Relaxed structures from a DFT study of C on Si's site at the perfect 60° dislocation in Si (Fd-3m)

They can include metastable forms and reference structures, such as a clean host or a free molecule. Learned potentials proposed many of the starting structures, and made any amorphous part.

Carriers that the clean core traps (Si576, charge -2), relaxed in r2SCAN:
576
Lattice="18.2425 -18.9558 -1.0481 21.6862 18.9558 0.6063 0 0 15.3992" pbc="T T T"
Si 23.826 -0.398 -0.183
Si 25.967 0.445 -0.193
Si 17.62 -2.761 -0.063
Si 19.844 -16.199 0.008
Si 22.119 -15.389 0.02
Si 20.05 -6.718 0.049
Si 22.261 -5.919 0.047
Si 15.47 -3.599 0.005
Si 22.106 -3.555 -0.035
Si 24.316 -2.735 -0.016
Si 15.51 -15.443 0.066
Si 15.656 -13.091 0.135
Si 22.287 -13.025 0.07
Si 17.859 -12.251 0.087
Si 24.555 -12.26 0.11
Si 17.898 -9.892 0.105
Si 24.6 -9.867 0.107
Si 20.107 -9.08 0.08
Si 13.496 -6.837 0.145
Si 26.846 -6.645 0.12
Si 15.637 -5.952 0.085
Si 29.101 -3.304 0.139
Si 11.284 -3.18 0.143
Si 13.544 -9.157 0.175
Si 26.853 -9.069 0.166
Si 29.096 -5.758 0.184
Si 11.344 -9.888 0.343
Si 31.54 -2.639 0.348
Si 10.877 -0.931 0.328
Si 32.247 -0.333 0.447
Si 9.118 -6.143 0.483
Si 38.802 -0.435 0.511
Si 34.523 0.386 0.515
Si 6.901 -6.78 0.606
Si 9.127 -3.855 0.589
Si 34.977 2.72 0.728
Si 4.963 -2.736 0.756
Si 30.81 3.835 0.895
Si 33.037 6.76 0.88
Si 5.417 -0.401 0.967
Si 7.692 0.318 1.035
Si 1.139 0.421 0.972
Si 30.819 6.122 1.002
Si 8.398 2.625 1.131
Si 28.594 9.868 1.142
Si 29.058 0.913 1.152
Si 28.652 3.162 1.339
Si 10.836 3.292 1.34
Si 10.841 5.746 1.294
Si 26.44 6.819 1.337
Si 13.084 9.058 1.313
Si 26.393 9.138 1.309
Si 24.284 13.075 1.349
Si 17.674 5.909 1.431
Si 24.298 5.937 1.395
Si 13.09 6.634 1.358
Si 19.886 6.707 1.43
Si 19.83 9.069 1.399
Si 15.336 9.856 1.372
Si 22.04 9.878 1.376
Si 15.383 12.248 1.369
Si 22.08 12.237 1.395
Si 17.651 13.012 1.411
Si 24.43 15.427 1.418
Si 15.619 2.724 1.494
Si 22.313 2.749 1.541
Si 17.828 3.544 1.514
Si 24.464 3.584 1.474
Si 17.821 15.377 1.461
Si 20.097 16.185 1.474
Si 13.967 -0.46 1.672
Si 20.538 -0.411 1.726
Si 16.106 0.386 1.661
Si 22.716 0.407 1.734
Si 27.192 -0.29 1.754
Si 18.78 -15.396 1.945
Si 18.752 -3.566 1.878
Si 25.548 -3.493 1.942
Si 14.366 -2.811 1.924
Si 20.937 -2.758 1.867
Si 16.551 -16.248 1.97
Si 18.949 -13.037 2.001
Si 21.182 -12.228 1.996
Si 21.228 -9.863 2.005
Si 16.8 -9.1 2.036
Si 23.464 -9.071 2.021
Si 16.736 -6.746 2.011
Si 23.423 -6.693 1.984
Si 18.92 -5.926 1.966
Si 25.657 -5.877 2.021
Si 12.352 -3.909 2.046
Si 27.79 -2.606 1.999
Si 14.592 -12.272 2.068
Si 14.617 -9.933 2.096
Si 27.976 -9.919 2.109
Si 30.227 -6.622 2.134
Si 12.429 -6.192 2.123
Si 32.512 -5.887 2.242
Si 10.238 -9.168 2.307
Si 32.638 -3.503 2.28
Si 34.978 -2.77 2.346
Si 31.184 0.703 2.267
Si 10.223 -6.866 2.368
Si 35.519 -0.446 2.436
Si 8.106 -2.947 2.549
Si 37.779 0.375 2.455
Si 5.851 -5.956 2.554
Si 5.915 -3.626 2.65
Si 33.979 3.6 2.671
Si 10.832 -0.899 2.775
Si 31.771 2.928 2.76
Si 34.071 5.932 2.775
Si 2.183 -0.393 2.898
Si 4.462 0.42 2.936
Si 8.553 -0.663 2.956
Si 4.962 2.751 2.993
Si 29.723 6.824 2.978
Si 29.697 9.129 3.038
Si 7.3 3.475 3.058
Si 7.426 5.864 3.091
Si 27.555 6.048 3.243
Si 9.709 6.604 3.196
Si 11.96 9.903 3.219
Si 25.303 9.941 3.227
Si 12.144 2.624 3.32
Si 14.282 5.874 3.304
Si 16.516 6.687 3.343
Si 23.19 6.729 3.319
Si 16.475 9.065 3.307
Si 23.131 9.084 3.294
Si 18.712 9.854 3.324
Si 18.76 12.22 3.333
Si 25.329 12.268 3.26
Si 20.995 13.027 3.33
Si 25.565 2.798 3.417
Si 14.391 3.491 3.383
Si 21.176 3.558 3.446
Si 27.655 3.722 3.371
Si 21.006 5.916 3.362
Si 21.169 15.386 3.389
Si 23.405 16.229 3.372
Si 12.679 0.303 3.498
Si 18.992 2.747 3.46
Si 17.217 -0.423 3.629
Si 19.381 0.401 3.622
Si 23.93 -0.387 3.682
Si 26.099 0.489 3.683
Si 22.109 -3.549 3.814
Si 17.628 -2.767 3.794
Si 24.326 -2.735 3.837
Si 19.845 -16.195 3.859
Si 15.494 -15.441 3.902
Si 22.117 -15.381 3.87
Si 22.287 -13.019 3.919
Si 17.857 -12.252 3.935
Si 20.107 -9.08 3.928
Si 20.051 -6.715 3.895
Si 15.637 -5.959 3.941
Si 22.264 -5.916 3.895
Si 15.481 -3.604 3.85
Si 11.207 -3.001 3.857
Si 15.65 -13.086 3.973
Si 24.554 -12.255 3.957
Si 17.897 -9.892 3.954
Si 24.6 -9.865 3.955
Si 26.852 -9.069 4.014
Si 13.508 -6.877 4.049
Si 26.842 -6.646 3.969
Si 29.09 -5.761 4.03
Si 29.086 -3.311 3.98
Si 13.547 -9.189 4.054
Si 11.341 -9.912 4.199
Si 31.508 -2.644 4.187
Si 32.078 -0.311 4.208
Si 9.127 -6.097 4.321
Si 34.423 0.398 4.324
Si 6.911 -6.753 4.447
Si 9.119 -3.796 4.413
Si 38.815 -0.441 4.366
Si 4.989 -2.737 4.623
Si 34.952 2.721 4.562
Si 33.027 6.733 4.738
Si 1.128 0.428 4.817
Si 30.818 3.776 4.77
Si 5.518 -0.413 4.859
Si 30.811 6.076 4.864
Si 7.863 0.296 4.973
Si 8.43 2.631 4.992
Si 28.597 9.892 4.986
Si 10.846 5.749 5.149
Si 26.428 6.859 5.133
Si 26.39 9.17 5.129
Si 10.851 3.299 5.198
Si 24.298 5.944 5.239
Si 13.094 6.635 5.209
Si 13.085 9.058 5.164
Si 15.337 9.854 5.224
Si 22.041 9.878 5.227
Si 15.384 12.244 5.222
Si 22.081 12.238 5.247
Si 24.29 13.07 5.211
Si 15.608 2.724 5.341
Si 28.73 2.981 5.324
Si 24.453 3.589 5.329
Si 17.671 5.905 5.283
Si 19.884 6.704 5.283
Si 19.829 9.068 5.251
Si 17.652 13.007 5.261
Si 17.824 15.369 5.311
Si 24.446 15.426 5.282
Si 20.096 16.182 5.323
Si 22.305 2.754 5.384
Si 17.824 3.538 5.364
Si 13.834 -0.504 5.495
Si 16.002 0.375 5.496
Si 22.715 0.411 5.549
Si 20.55 -0.411 5.556
Si 18.757 -3.569 5.732
Si 20.941 -2.758 5.718
Si 27.255 -0.317 5.68
Si 16.536 -16.244 5.812
Si 18.772 -15.399 5.793
Si 21.179 -12.232 5.846
Si 23.419 -6.698 5.835
Si 18.928 -5.927 5.817
Si 12.28 -3.742 5.81
Si 25.544 -3.503 5.795
Si 14.368 -2.814 5.762
Si 18.944 -13.04 5.851
Si 14.61 -12.285 5.924
Si 21.225 -9.865 5.855
Si 16.806 -9.098 5.887
Si 23.462 -9.076 5.871
Si 16.745 -6.743 5.861
Si 12.381 -6.067 5.939
Si 25.654 -5.885 5.874
Si 27.792 -2.637 5.858
Si 14.635 -9.957 5.956
Si 27.976 -9.914 5.959
Si 30.227 -6.615 5.983
Si 10.241 -9.15 6.147
Si 32.512 -5.876 6.087
Si 32.639 -3.488 6.121
Si 10.214 -6.845 6.207
Si 34.978 -2.765 6.187
Si 35.479 -0.434 6.246
Si 31.385 0.645 6.225
Si 37.759 0.379 6.285
Si 5.868 -5.952 6.41
Si 8.167 -2.948 6.423
Si 29.105 0.88 6.406
Si 5.959 -3.618 6.514
Si 34.023 3.608 6.535
Si 31.832 2.928 6.634
Si 34.088 5.937 6.631
Si 2.163 -0.389 6.728
Si 4.422 0.433 6.746
Si 4.962 2.757 6.835
Si 29.715 6.845 6.817
Si 8.753 -0.721 6.915
Si 7.301 3.491 6.899
Si 7.425 5.875 6.937
Si 29.7 9.146 6.878
Si 9.71 6.611 7.044
Si 27.584 3.89 7.134
Si 27.507 6.173 7.06
Si 23.136 9.085 7.145
Si 11.961 9.908 7.069
Si 25.32 9.916 7.087
Si 25.347 12.254 7.116
Si 12.146 2.593 7.179
Si 14.387 3.481 7.236
Si 14.278 5.866 7.157
Si 21.014 5.914 7.213
Si 16.512 6.682 7.194
Si 23.199 6.732 7.169
Si 16.473 9.061 7.157
Si 18.709 9.851 7.174
Si 18.757 12.217 7.184
Si 20.991 13.024 7.18
Si 21.161 15.382 7.237
Si 23.39 16.234 7.214
Si 18.995 2.747 7.311
Si 25.568 2.795 7.254
Si 21.181 3.554 7.3
Si 17.216 -0.419 7.444
Si 12.741 0.276 7.424
Si 23.826 -0.398 7.517
Si 19.393 0.4 7.452
Si 25.967 0.445 7.506
Si 17.62 -2.761 7.637
Si 19.844 -16.199 7.708
Si 22.119 -15.389 7.72
Si 20.05 -6.718 7.748
Si 22.261 -5.919 7.747
Si 15.47 -3.599 7.704
Si 22.106 -3.555 7.664
Si 24.316 -2.735 7.684
Si 15.51 -15.443 7.766
Si 15.656 -13.09 7.834
Si 22.287 -13.024 7.769
Si 17.859 -12.251 7.787
Si 24.555 -12.259 7.809
Si 17.898 -9.891 7.805
Si 24.6 -9.867 7.806
Si 20.107 -9.08 7.78
Si 13.496 -6.837 7.845
Si 26.846 -6.645 7.82
Si 15.637 -5.952 7.785
Si 29.1 -3.304 7.839
Si 11.284 -3.18 7.842
Si 13.544 -9.156 7.875
Si 26.853 -9.069 7.865
Si 29.096 -5.757 7.884
Si 11.344 -9.888 8.043
Si 31.541 -2.638 8.048
Si 10.877 -0.931 8.028
Si 32.248 -0.333 8.146
Si 9.118 -6.143 8.183
Si 38.803 -0.434 8.211
Si 34.523 0.386 8.215
Si 6.901 -6.78 8.305
Si 9.127 -3.855 8.288
Si 34.977 2.72 8.428
Si 4.964 -2.736 8.456
Si 30.81 3.835 8.594
Si 33.037 6.76 8.58
Si 5.417 -0.401 8.667
Si 7.692 0.318 8.735
Si 1.139 0.421 8.672
Si 30.82 6.122 8.701
Si 8.398 2.625 8.831
Si 28.594 9.868 8.842
Si 29.058 0.913 8.852
Si 28.652 3.161 9.038
Si 10.836 3.292 9.039
Si 10.841 5.746 8.994
Si 26.44 6.819 9.037
Si 13.084 9.058 9.012
Si 26.393 9.138 9.008
Si 24.284 13.075 9.049
Si 17.674 5.909 9.131
Si 24.298 5.937 9.095
Si 13.09 6.634 9.057
Si 19.886 6.707 9.13
Si 19.83 9.069 9.099
Si 15.337 9.856 9.072
Si 22.04 9.878 9.076
Si 15.383 12.248 9.069
Si 22.08 12.237 9.094
Si 17.651 13.013 9.11
Si 24.431 15.427 9.117
Si 15.619 2.724 9.193
Si 22.313 2.749 9.241
Si 17.828 3.544 9.213
Si 24.464 3.584 9.174
Si 17.821 15.377 9.16
Si 20.097 16.186 9.174
Si 13.967 -0.46 9.371
Si 20.538 -0.411 9.425
Si 16.106 0.386 9.361
Si 22.716 0.407 9.433
Si 27.192 -0.29 9.454
Si 18.78 -15.396 9.645
Si 18.752 -3.566 9.578
Si 25.548 -3.492 9.642
Si 14.366 -2.811 9.624
Si 20.938 -2.758 9.567
Si 16.551 -16.248 9.67
Si 18.949 -13.037 9.701
Si 21.182 -12.228 9.695
Si 21.228 -9.862 9.704
Si 16.801 -9.1 9.735
Si 23.464 -9.071 9.721
Si 16.736 -6.746 9.71
Si 23.423 -6.693 9.684
Si 18.92 -5.926 9.665
Si 25.657 -5.877 9.721
Si 12.352 -3.909 9.746
Si 27.79 -2.606 9.699
Si 14.592 -12.271 9.767
Si 14.617 -9.933 9.795
Si 27.976 -9.919 9.809
Si 30.227 -6.622 9.834
Si 12.429 -6.192 9.822
Si 32.513 -5.887 9.942
Si 10.238 -9.167 10.007
Si 32.639 -3.503 9.98
Si 34.979 -2.77 10.045
Si 31.184 0.703 9.967
Si 10.223 -6.866 10.067
Si 35.519 -0.446 10.136
Si 8.107 -2.947 10.249
Si 37.779 0.375 10.155
Si 5.851 -5.956 10.254
Si 5.916 -3.626 10.349
Si 33.98 3.6 10.37
Si 10.832 -0.899 10.474
Si 31.771 2.929 10.459
Si 34.071 5.933 10.475
Si 2.183 -0.393 10.597
Si 4.462 0.42 10.636
Si 8.553 -0.662 10.656
Si 4.962 2.752 10.692
Si 29.723 6.824 10.677
Si 29.697 9.129 10.737
Si 7.301 3.475 10.758
Si 7.426 5.864 10.791
Si 27.555 6.048 10.943
Si 9.71 6.604 10.895
Si 11.96 9.903 10.919
Si 25.303 9.941 10.927
Si 12.144 2.624 11.02
Si 14.282 5.874 11.004
Si 16.516 6.687 11.043
Si 23.19 6.729 11.018
Si 16.475 9.065 11.007
Si 23.131 9.084 10.994
Si 18.712 9.854 11.024
Si 18.76 12.22 11.033
Si 25.329 12.268 10.96
Si 20.995 13.027 11.03
Si 25.565 2.798 11.117
Si 14.391 3.492 11.082
Si 21.176 3.558 11.146
Si 27.655 3.722 11.07
Si 21.006 5.916 11.062
Si 21.169 15.386 11.088
Si 23.406 16.229 11.071
Si 12.679 0.303 11.198
Si 18.992 2.748 11.16
Si 17.217 -0.423 11.328
Si 19.381 0.401 11.321
Si 23.93 -0.387 11.382
Si 26.099 0.489 11.383
Si 15.481 -3.604 11.55
Si 22.109 -3.549 11.513
Si 17.628 -2.767 11.493
Si 24.326 -2.735 11.536
Si 19.845 -16.195 11.559
Si 15.494 -15.441 11.601
Si 22.117 -15.381 11.569
Si 22.287 -13.019 11.618
Si 17.857 -12.252 11.634
Si 20.107 -9.08 11.628
Si 20.051 -6.715 11.595
Si 15.637 -5.959 11.64
Si 22.264 -5.916 11.595
Si 11.207 -3 11.556
Si 15.65 -13.086 11.672
Si 24.554 -12.255 11.656
Si 17.897 -9.892 11.653
Si 24.6 -9.865 11.654
Si 26.852 -9.069 11.714
Si 13.508 -6.877 11.749
Si 26.842 -6.646 11.669
Si 29.09 -5.761 11.729
Si 29.086 -3.311 11.68
Si 13.547 -9.189 11.754
Si 11.341 -9.912 11.898
Si 31.509 -2.644 11.887
Si 32.078 -0.311 11.908
Si 9.127 -6.097 12.02
Si 34.423 0.398 12.023
Si 6.911 -6.753 12.147
Si 9.119 -3.796 12.113
Si 38.815 -0.441 12.066
Si 4.989 -2.737 12.323
Si 34.952 2.721 12.261
Si 33.027 6.733 12.438
Si 1.128 0.428 12.516
Si 30.818 3.776 12.469
Si 5.518 -0.413 12.558
Si 30.811 6.076 12.563
Si 7.863 0.296 12.673
Si 8.43 2.631 12.692
Si 28.597 9.892 12.686
Si 10.846 5.749 12.848
Si 26.428 6.859 12.832
Si 26.39 9.17 12.829
Si 10.851 3.299 12.898
Si 24.298 5.944 12.939
Si 13.094 6.635 12.909
Si 13.085 9.058 12.864
Si 15.337 9.854 12.923
Si 22.041 9.878 12.927
Si 15.384 12.244 12.921
Si 22.082 12.238 12.946
Si 24.29 13.071 12.911
Si 15.608 2.724 13.041
Si 28.73 2.982 13.024
Si 24.453 3.589 13.029
Si 17.671 5.905 12.983
Si 19.884 6.704 12.983
Si 19.83 9.068 12.951
Si 17.652 13.007 12.961
Si 17.824 15.369 13.01
Si 24.446 15.426 12.982
Si 20.096 16.182 13.022
Si 22.305 2.754 13.084
Si 17.824 3.538 13.064
Si 13.834 -0.504 13.195
Si 16.002 0.375 13.196
Si 22.715 0.411 13.249
Si 20.55 -0.412 13.256
Si 18.757 -3.569 13.431
Si 20.941 -2.758 13.417
Si 27.255 -0.317 13.38
Si 16.536 -16.244 13.511
Si 18.772 -15.399 13.493
Si 21.179 -12.232 13.546
Si 23.419 -6.698 13.534
Si 18.928 -5.927 13.516
Si 12.28 -3.742 13.51
Si 25.544 -3.503 13.495
Si 14.368 -2.814 13.461
Si 18.944 -13.04 13.551
Si 14.61 -12.285 13.623
Si 21.225 -9.865 13.555
Si 16.806 -9.098 13.586
Si 23.462 -9.076 13.571
Si 16.745 -6.743 13.561
Si 12.381 -6.067 13.639
Si 25.654 -5.885 13.573
Si 27.792 -2.637 13.558
Si 14.635 -9.957 13.655
Si 27.976 -9.914 13.659
Si 30.227 -6.615 13.682
Si 10.241 -9.15 13.847
Si 32.512 -5.876 13.787
Si 32.639 -3.488 13.821
Si 10.214 -6.845 13.906
Si 34.978 -2.765 13.887
Si 35.479 -0.434 13.946
Si 31.384 0.645 13.925
Si 37.759 0.379 13.985
Si 5.868 -5.952 14.109
Si 8.167 -2.948 14.123
Si 29.104 0.881 14.105
Si 5.959 -3.618 14.213
Si 34.023 3.608 14.235
Si 31.832 2.928 14.334
Si 34.088 5.937 14.331
Si 2.162 -0.389 14.427
Si 4.422 0.433 14.446
Si 4.962 2.757 14.534
Si 29.715 6.845 14.516
Si 8.753 -0.721 14.614
Si 7.301 3.491 14.599
Si 7.425 5.875 14.636
Si 29.7 9.147 14.578
Si 9.709 6.611 14.744
Si 27.584 3.891 14.834
Si 27.507 6.173 14.759
Si 23.136 9.085 14.845
Si 11.961 9.908 14.768
Si 25.32 9.916 14.787
Si 25.347 12.254 14.816
Si 12.146 2.593 14.879
Si 14.387 3.481 14.936
Si 14.278 5.866 14.856
Si 21.014 5.914 14.912
Si 16.512 6.682 14.894
Si 23.199 6.732 14.869
Si 16.473 9.061 14.857
Si 18.709 9.851 14.874
Si 18.757 12.217 14.884
Si 20.991 13.024 14.88
Si 21.161 15.382 14.937
Si 23.39 16.234 14.913
Si 18.995 2.747 15.01
Si 25.568 2.796 14.954
Si 21.181 3.554 14.999
Si 17.216 -0.419 15.144
Si 12.741 0.276 15.124
Si 19.393 0.4 15.152
